Relaxed structures from a DFT study of SiF2I adsorbed on Ni/Si-terminated NiSi(010) (axes b < a < c)

They can include metastable forms and reference structures, such as a clean host or a free molecule. Learned potentials proposed many of the starting structures, and made any amorphous part.

A slab (F2INi40Si41), relaxed in rev-vdW-DF2 with the first 32 atoms held:
84
Lattice="11.2008 0 0 -5.6004 10.3126 0 0 0 22.5" pbc="T T F"
Ni 1.742 0.04 6
Ni 7.342 0.04 6
Si -0.473 0.931 6
Si 5.128 0.931 6
Ni 1.058 2.618 6
Ni 6.659 2.618 6
Si 3.273 3.509 6
Si 8.873 3.509 6
Ni 1.742 5.196 6
Ni 7.343 5.196 6
Si -0.473 6.087 6
Si 5.128 6.087 6
Ni 1.058 7.774 6
Ni 6.659 7.774 6
Si -2.328 8.666 6
Si 3.273 8.666 6
Si 2.328 1.647 7.682
Si 7.928 1.647 7.682
Ni -1.058 2.538 7.682
Ni 4.542 2.538 7.682
Si 0.473 4.225 7.682
Si 6.073 4.225 7.682
Ni -1.742 5.117 7.682
Ni 3.858 5.117 7.682
Si -3.273 6.803 7.682
Si 2.328 6.803 7.682
Ni -1.058 7.695 7.682
Ni 4.542 7.695 7.682
Si 0.473 9.382 7.682
Si 6.073 9.382 7.682
Ni -1.742 10.273 7.682
Ni 3.858 10.273 7.682
Si -0.443 0.932 9.329
Ni 1.073 2.631 9.344
Si 8.841 3.516 9.325
Ni 1.768 5.2 9.346
Si -0.438 6.102 9.321
Ni 6.649 7.781 9.346
Si -2.338 8.675 9.348
Si 3.253 8.677 9.347
Ni 1.751 0.051 9.36
Ni 7.325 0.064 9.407
Si 5.121 0.952 9.355
Ni 6.644 2.632 9.35
Si 3.29 3.503 9.374
Ni 7.332 5.203 9.367
Si 5.135 6.071 9.358
Ni 1.061 7.792 9.363
Ni -1.056 2.557 10.942
Si 0.47 4.237 11.006
Ni -1.716 5.14 10.95
Si -3.265 6.809 11.022
Si 2.345 6.769 11.042
Ni -1.084 7.69 11.014
Ni 4.528 7.685 11.003
Si 6.043 9.375 11.023
Ni -1.738 10.288 11.03
Ni 3.871 10.299 10.992
Si 2.304 1.644 11.062
Si 7.948 1.72 11.064
Ni 4.515 2.533 11.108
Si 6.111 4.15 11.096
Ni 3.894 5.1 11.066
Si 0.427 9.369 11.054
Ni 7.376 0.08 12.487
Ni 1.698 0.061 12.567
Si -0.426 0.91 12.642
Ni 0.989 2.673 12.581
Ni 1.695 5.23 12.589
Ni 7.409 5.234 12.564
Si 5.255 6.069 12.634
Ni 1.049 7.787 12.555
Ni 6.656 7.812 12.565
Si 3.182 8.64 12.619
Si -2.427 8.651 12.647
Si 5.251 0.941 12.651
Si 3.127 3.497 12.678
Si 8.967 3.549 12.659
Si -0.442 6.052 12.667
Ni 6.814 2.691 12.771
Si 4.678 0.966 14.904
I 6.098 3.043 15.36
F 3.212 1.256 15.484
F -0.343 10.104 15.822

A slab (F2INi40Si41), relaxed in rev-vdW-DF2 with the first 32 atoms held:
84
Lattice="11.2008 0 0 -5.6004 10.3126 0 0 0 22.5" pbc="T T F"
Ni 1.742 0.04 6
Ni 7.342 0.04 6
Si -0.473 0.931 6
Si 5.128 0.931 6
Ni 1.058 2.618 6
Ni 6.659 2.618 6
Si 3.273 3.509 6
Si 8.873 3.509 6
Ni 1.742 5.196 6
Ni 7.343 5.196 6
Si -0.473 6.087 6
Si 5.128 6.087 6
Ni 1.058 7.774 6
Ni 6.659 7.774 6
Si -2.328 8.666 6
Si 3.273 8.666 6
Si 2.328 1.647 7.682
Si 7.928 1.647 7.682
Ni -1.058 2.538 7.682
Ni 4.542 2.538 7.682
Si 0.473 4.225 7.682
Si 6.073 4.225 7.682
Ni -1.742 5.117 7.682
Ni 3.858 5.117 7.682
Si -3.273 6.803 7.682
Si 2.328 6.803 7.682
Ni -1.058 7.695 7.682
Ni 4.542 7.695 7.682
Si 0.473 9.382 7.682
Si 6.073 9.382 7.682
Ni -1.742 10.273 7.682
Ni 3.858 10.273 7.682
Si 5.151 0.954 9.321
Ni 1.042 2.624 9.344
Ni 6.663 2.635 9.341
Si 3.258 3.52 9.341
Si 8.861 3.519 9.341
Si -0.446 6.085 9.337
Si -2.373 8.67 9.324
Ni 1.726 0.049 9.365
Ni 7.363 0.045 9.36
Si -0.476 0.906 9.374
Ni 1.75 5.208 9.363
Ni 7.34 5.216 9.37
Si 5.13 6.106 9.358
Ni 1.081 7.788 9.382
Ni 6.644 7.79 9.356
Si 3.293 8.675 9.363
Ni -1.079 7.701 10.939
Ni -1.745 10.307 10.947
Si 7.95 1.63 11.03
Si 2.319 1.665 11.02
Ni -1.069 2.531 11.006
Ni 4.51 2.545 11.008
Si 0.452 4.213 11.028
Si 6.079 4.182 11.027
Ni -1.731 5.123 11.001
Ni 3.882 5.121 11.034
Si 0.42 9.415 10.996
Si -3.269 6.837 11.075
Si 2.351 6.802 11.071
Ni 4.535 7.7 11.076
Si 6.11 9.328 11.101
Ni 3.9 10.254 11.117
Ni 7.392 5.186 12.543
Ni 0.978 7.833 12.501
Ni 1.795 0.097 12.577
Ni 7.263 0.091 12.553
Ni 6.658 2.617 12.566
Ni 1.069 2.668 12.586
Ni 1.715 5.225 12.568
Si -0.424 6.069 12.636
Si 5.314 6.057 12.569
Si -2.273 8.695 12.632
Si 5.128 0.915 12.678
Si -0.37 0.953 12.672
Si 8.813 3.436 12.674
Si 3.198 3.494 12.671
Si 3.122 8.665 12.691
Ni 6.773 7.823 12.768
Si 3.772 8.197 14.889
I 6.259 8.435 15.342
F 3.44 6.696 15.356
F 3.072 9.143 15.977

A slab (F2INi40Si41), relaxed in rev-vdW-DF2 with the first 32 atoms held:
84
Lattice="11.2008 0 0 -5.6004 10.3126 0 0 0 22.5" pbc="T T F"
Ni 1.742 0.04 6
Ni 7.342 0.04 6
Si -0.473 0.931 6
Si 5.128 0.931 6
Ni 1.058 2.618 6
Ni 6.659 2.618 6
Si 3.273 3.509 6
Si 8.873 3.509 6
Ni 1.742 5.196 6
Ni 7.343 5.196 6
Si -0.473 6.087 6
Si 5.128 6.087 6
Ni 1.058 7.774 6
Ni 6.659 7.774 6
Si -2.328 8.666 6
Si 3.273 8.666 6
Si 2.328 1.647 7.682
Si 7.928 1.647 7.682
Ni -1.058 2.538 7.682
Ni 4.542 2.538 7.682
Si 0.473 4.225 7.682
Si 6.073 4.225 7.682
Ni -1.742 5.117 7.682
Ni 3.858 5.117 7.682
Si -3.273 6.803 7.682
Si 2.328 6.803 7.682
Ni -1.058 7.695 7.682
Ni 4.542 7.695 7.682
Si 0.473 9.382 7.682
Si 6.073 9.382 7.682
Ni -1.742 10.273 7.682
Ni 3.858 10.273 7.682
Si -0.447 0.944 9.332
Ni 1.071 2.633 9.343
Si 8.858 3.517 9.325
Ni 1.76 5.202 9.34
Ni 7.348 5.206 9.333
Si -0.457 6.103 9.342
Si 5.144 6.092 9.341
Si 3.247 8.671 9.344
Ni 1.759 0.048 9.38
Ni 7.317 0.05 9.401
Si 5.109 0.936 9.371
Ni 6.643 2.626 9.357
Si 3.282 3.501 9.362
Ni 1.048 7.791 9.367
Ni 6.667 7.788 9.378
Si -2.316 8.678 9.371
Si 7.969 1.698 11.013
Ni -1.06 2.561 10.977
Si 0.49 4.221 11.015
Si 6.07 4.224 11.024
Ni -1.712 5.108 10.987
Ni 3.881 5.109 11.011
Si -3.262 6.754 11.031
Si 2.345 6.782 11.029
Ni 4.515 7.682 11.001
Si 6.01 9.395 11.016
Ni 3.863 10.296 10.981
Si 2.335 1.667 11.052
Ni 4.524 2.543 11.086
Ni -1.086 7.681 11.074
Si 0.429 9.37 11.083
Ni -1.724 10.29 11.105
Ni 1.67 0.093 12.54
Ni 7.378 0.108 12.5
Ni 6.608 7.787 12.502
Ni 1.044 2.671 12.58
Ni 6.734 2.699 12.572
Ni 1.756 5.22 12.581
Ni 7.346 5.208 12.581
Si -0.372 6.02 12.633
Ni 1.082 7.784 12.566
Si -2.512 8.657 12.603
Si 3.195 8.66 12.628
Si -0.451 0.948 12.658
Si 5.248 0.987 12.708
Si 3.206 3.504 12.711
Si 8.88 3.508 12.701
Si 5.189 6.033 12.678
Si 4.411 0.666 14.87
F 2.956 1.199 15.29
I -1.369 8.462 15.31
F 5.393 1.185 16.024

A slab (F2INi40Si41), relaxed in rev-vdW-DF2 with the first 32 atoms held:
84
Lattice="11.2008 0 0 -5.6004 10.3126 0 0 0 22.5" pbc="T T F"
Ni 1.742 0.04 6
Ni 7.342 0.04 6
Si -0.473 0.931 6
Si 5.128 0.931 6
Ni 1.058 2.618 6
Ni 6.659 2.618 6
Si 3.273 3.509 6
Si 8.873 3.509 6
Ni 1.742 5.196 6
Ni 7.343 5.196 6
Si -0.473 6.087 6
Si 5.128 6.087 6
Ni 1.058 7.774 6
Ni 6.659 7.774 6
Si -2.328 8.666 6
Si 3.273 8.666 6
Si 2.328 1.647 7.682
Si 7.928 1.647 7.682
Ni -1.058 2.538 7.682
Ni 4.542 2.538 7.682
Si 0.473 4.225 7.682
Si 6.073 4.225 7.682
Ni -1.742 5.117 7.682
Ni 3.858 5.117 7.682
Si -3.273 6.803 7.682
Si 2.328 6.803 7.682
Ni -1.058 7.695 7.682
Ni 4.542 7.695 7.682
Si 0.473 9.382 7.682
Si 6.073 9.382 7.682
Ni -1.742 10.273 7.682
Ni 3.858 10.273 7.682
Ni 1.768 0.044 9.346
Si -0.438 0.946 9.32
Ni 6.649 2.624 9.346
Si 3.253 3.521 9.347
Si 8.863 3.519 9.348
Si 5.157 6.088 9.33
Ni 6.673 7.788 9.344
Si 3.241 8.672 9.325
Ni 7.333 0.047 9.367
Si 5.135 0.915 9.358
Ni 1.061 2.636 9.363
Ni 1.725 5.221 9.407
Ni 7.351 5.207 9.36
Si -0.48 6.109 9.355
Ni 1.044 7.789 9.35
Si -2.31 8.659 9.374
Ni 4.545 7.714 10.944
Ni 3.885 10.296 10.95
Si 2.345 1.612 11.042
Si 7.935 1.653 11.021
Ni -1.085 2.533 11.014
Ni 4.528 2.528 11.003
Si 6.043 4.218 11.023
Ni -1.738 5.131 11.029
Ni 3.871 5.142 10.993
Si 6.071 9.393 11.006
Si 0.426 4.212 11.053
Si -3.296 6.801 11.062
Si 2.348 6.877 11.064
Ni -1.086 7.689 11.108
Si 0.511 9.307 11.097
Ni -1.706 10.256 11.066
Ni 1.775 5.236 12.486
Ni 1.695 0.073 12.589
Ni 7.409 0.079 12.565
Si 5.255 0.914 12.635
Ni 1.048 2.63 12.554
Ni 6.657 2.655 12.565
Si 3.181 3.484 12.618
Si 8.774 3.494 12.647
Ni 7.299 5.217 12.566
Si 5.176 6.067 12.641
Ni 6.59 7.83 12.581
Si -0.443 0.895 12.668
Si -0.349 6.097 12.65
Si -2.473 8.653 12.678
Si 3.366 8.706 12.66
Ni 1.213 7.848 12.77
Si -0.928 6.12 14.901
I 0.49 8.2 15.358
F -2.396 6.404 15.477
F -0.341 4.949 15.822

A slab (F2INi40Si41), relaxed in rev-vdW-DF2 with the first 32 atoms held:
84
Lattice="11.2008 0 0 -5.6004 10.3126 0 0 0 22.5" pbc="T T F"
Ni 1.742 0.04 6
Ni 7.342 0.04 6
Si -0.473 0.931 6
Si 5.128 0.931 6
Ni 1.058 2.618 6
Ni 6.659 2.618 6
Si 3.273 3.509 6
Si 8.873 3.509 6
Ni 1.742 5.196 6
Ni 7.343 5.196 6
Si -0.473 6.087 6
Si 5.128 6.087 6
Ni 1.058 7.774 6
Ni 6.659 7.774 6
Si -2.328 8.666 6
Si 3.273 8.666 6
Si 2.328 1.647 7.682
Si 7.928 1.647 7.682
Ni -1.058 2.538 7.682
Ni 4.542 2.538 7.682
Si 0.473 4.225 7.682
Si 6.073 4.225 7.682
Ni -1.742 5.117 7.682
Ni 3.858 5.117 7.682
Si -3.273 6.803 7.682
Si 2.328 6.803 7.682
Ni -1.058 7.695 7.682
Ni 4.542 7.695 7.682
Si 0.473 9.382 7.682
Si 6.073 9.382 7.682
Ni -1.742 10.273 7.682
Ni 3.858 10.273 7.682
Ni 7.355 0.043 9.346
Ni 1.747 0.052 9.345
Si -0.453 0.941 9.332
Si 5.139 0.946 9.348
Si 8.841 3.504 9.331
Ni 1.766 5.205 9.347
Si -0.428 6.099 9.322
Si -2.332 8.687 9.336
Ni 1.069 2.637 9.363
Ni 6.645 2.631 9.356
Si 3.287 3.525 9.368
Ni 7.317 5.206 9.386
Si 5.105 6.1 9.373
Ni 1.077 7.789 9.366
Ni 6.646 7.785 9.364
Si 3.279 8.644 9.372
Ni -1.729 5.119 10.926
Si 2.317 1.616 11.037
Si 7.938 1.641 11.027
Ni -1.08 2.535 10.986
Si 0.448 4.242 11.03
Si -3.212 6.842 10.995
Ni -1.041 7.726 10.984
Si 0.496 9.392 11.045
Si 6.048 9.375 11.027
Ni -1.704 10.294 11.021
Ni 3.867 10.279 10.988
Ni 4.511 2.544 11.074
Si 6.058 4.198 11.066
Ni 3.871 5.12 11.108
Si 2.307 6.76 11.087
Ni 4.51 7.684 11.115
Ni 0.991 2.621 12.544
Ni 7.435 5.243 12.486
Ni 6.744 7.84 12.547
Ni 1.726 0.051 12.567
Ni 7.346 0.097 12.599
Ni 6.695 2.649 12.587
Si 3.073 3.488 12.613
Si -0.502 6.075 12.611
Ni 1.033 7.796 12.597
Si -0.435 0.87 12.673
Si 5.213 0.917 12.687
Si 8.84 3.476 12.651
Ni 1.628 5.222 12.734
Si 5.321 6.094 12.651
Si -2.333 8.676 12.682
Si 3.178 8.697 12.67
Si 2.012 5.612 14.854
I 4.716 5.838 15.23
F 1.563 6.948 15.641
F 1.741 4.471 15.957
